Relaxed crystal structures

Y2O2(SO4) (C2/c), relaxed in r2SCAN+rVV10:
{"group": "C2/c", "cell": {"a": 13.313, "b": 4.142, "c": 7.989, "beta": 108}, "sites": [["Y", "8f", 0.1715, 0.4904, 0.0847], ["S", "4e", 0, 0.0543, 0.25], ["O", "8f", 0.2449, -0.0196, 0.1228], ["O", "8f", -0.0003, 0.2672, 0.0998], ["O", "8f", 0.0954, 0.8535, 0.2985]]}

(CO2)2(SO3) (C2), relaxed in r2SCAN+rVV10:
{"group": "I2", "cell": {"a": 5.244, "b": 4.886, "c": 11.296, "beta": 75.99}, "sites": [["S", "2a", 0, 0, 0], ["O", "2a", 0, 0.2913, 0], ["O", "4c", 0.1637, 0.8545, 0.0623], ["C", "4c", -0.027, 0.0372, 0.3225], ["O", "4c", 0.8835, 0.237, 0.2936], ["O", "4c", 0.0611, 0.8375, 0.351]]}

(CO2)2(SO3) (P21), relaxed in r2SCAN+rVV10:
{"group": "P2_1", "cell": {"a": 4.548, "b": 4.523, "c": 13.743, "beta": 98.33}, "sites": [["C", "2a", 0.2164, 0, 0.4268], ["C", "2a", 0.2834, 0.9631, 0.075], ["S", "2a", 0.215, 0.043, 0.7443], ["O", "2a", 0.0391, 0.6547, 0.2185], ["O", "2a", 0.0998, 0.142, 0.0684], ["O", "2a", 0.1921, 0.1984, 0.3727], ["O", "2a", 0.2423, 0.8016, 0.4809], ["O", "2a", 0.3265, 0.1982, 0.667], ["O", "2a", 0.3536, 0.7769, 0.7818], ["O", "2a", 0.4687, 0.7835, 0.0818]]}

(N2O)(SO2F2)2 (P1), relaxed in r2SCAN+rVV10:
{"group": "P1", "cell": {"a": 4.229, "b": 4.246, "c": 10.438, "alpha": 78.54, "beta": 88.08, "gamma": 90.5}, "sites": [["S", "1a", 0, 0, 0], ["O", "1a", 0.204, 0.1761, 0.0643], ["O", "1a", 0.79, 0.7546, 0.0633], ["F", "1a", 0.8107, 0.2409, 0.902], ["F", "1a", 0.1983, 0.8698, 0.8953], ["S", "1a", 0.4709, 0.315, 0.3714], ["O", "1a", 0.6761, 0.492, 0.4348], ["O", "1a", 0.2563, 0.0743, 0.4347], ["F", "1a", 0.2884, 0.5555, 0.2706], ["F", "1a", 0.6698, 0.1753, 0.2695], ["N", "1a", -0.0576, 0.6756, 0.6619], ["N", "1a", 0.7524, 0.8536, 0.6726], ["O", "1a", 0.1415, 0.4881, 0.6522]]}

(N2O)(SO2F2)3 (P1), relaxed in r2SCAN+rVV10:
{"group": "P1", "cell": {"a": 4.239, "b": 4.25, "c": 14.102, "alpha": 90.07, "beta": 97.01, "gamma": 91.09}, "sites": [["S", "1a", 0, 0, 0], ["O", "1a", 0.2295, 0.2087, 0.0471], ["O", "1a", 0.8141, 0.7849, 0.0463], ["F", "1a", 0.774, 0.1914, 0.9288], ["F", "1a", 0.1565, 0.8195, 0.9235], ["S", "1a", 0.6126, 0.5006, 0.2708], ["O", "1a", 0.8416, 0.7106, 0.3175], ["O", "1a", 0.4216, 0.2915, 0.3175], ["F", "1a", 0.3933, 0.6887, 0.1969], ["F", "1a", 0.7723, 0.3106, 0.1969], ["S", "1a", 0.2234, 0.0028, 0.5414], ["O", "1a", 0.4534, 0.2122, 0.5879], ["O", "1a", 0.0326, 0.7928, 0.5878], ["F", "1a", 0.0033, 0.192, 0.468], ["F", "1a", 0.3819, 0.8136, 0.4671], ["N", "1a", 0.8071, 0.5071, 0.7534], ["N", "1a", 0.6228, 0.6892, 0.7619], ["O", "1a", 0.0008, 0.3163, 0.7458]]}

(CO2)(SO2F2) (P-421m), relaxed in r2SCAN+rVV10:
{"group": "P-42_1m", "cell": {"a": 4.262, "c": 12.072}, "sites": [["C", "2c", 0, 0.5, 0.0924], ["O", "4e", 0.1926, 0.6926, 0.0932], ["S", "2c", 0, 0.5, 0.6658], ["O", "4e", 0.2081, 0.7081, 0.7182], ["F", "4e", 0.31, 0.81, 0.4213]]}

(CO2)(SO2F2) (Cmm2), relaxed in r2SCAN+rVV10:
{"group": "Cmm2", "cell": {"a": 5.951, "b": 6.099, "c": 12.109}, "sites": [["S", "2a", 0, 0, 0], ["O", "4d", 0.2098, 0, 0.0537], ["F", "4e", 0, 0.1879, 0.9144], ["S", "2b", 0, 0.5, 0.3127], ["O", "4d", 0.2898, 0, 0.3659], ["F", "4e", 0, 0.3119, 0.227], ["C", "2a", 0, 0, 0.5541], ["O", "4e", 0, 0.1903, 0.5544], ["C", "2b", 0, 0.5, 0.7377], ["O", "4d", 0.305, 0, 0.7396]]}

(CO2)(SO2F2) (P42cm), relaxed in r2SCAN+rVV10:
{"group": "P4_2cm", "cell": {"a": 4.277, "c": 12.126}, "sites": [["S", "2a", 0, 0, 0], ["O", "4d", 0.2068, 0.2068, 0.0531], ["F", "4d", 0.1896, 0.1896, 0.4145], ["C", "2b", 0.5, 0.5, 0.2389], ["O", "4d", 0.308, 0.308, 0.74]]}
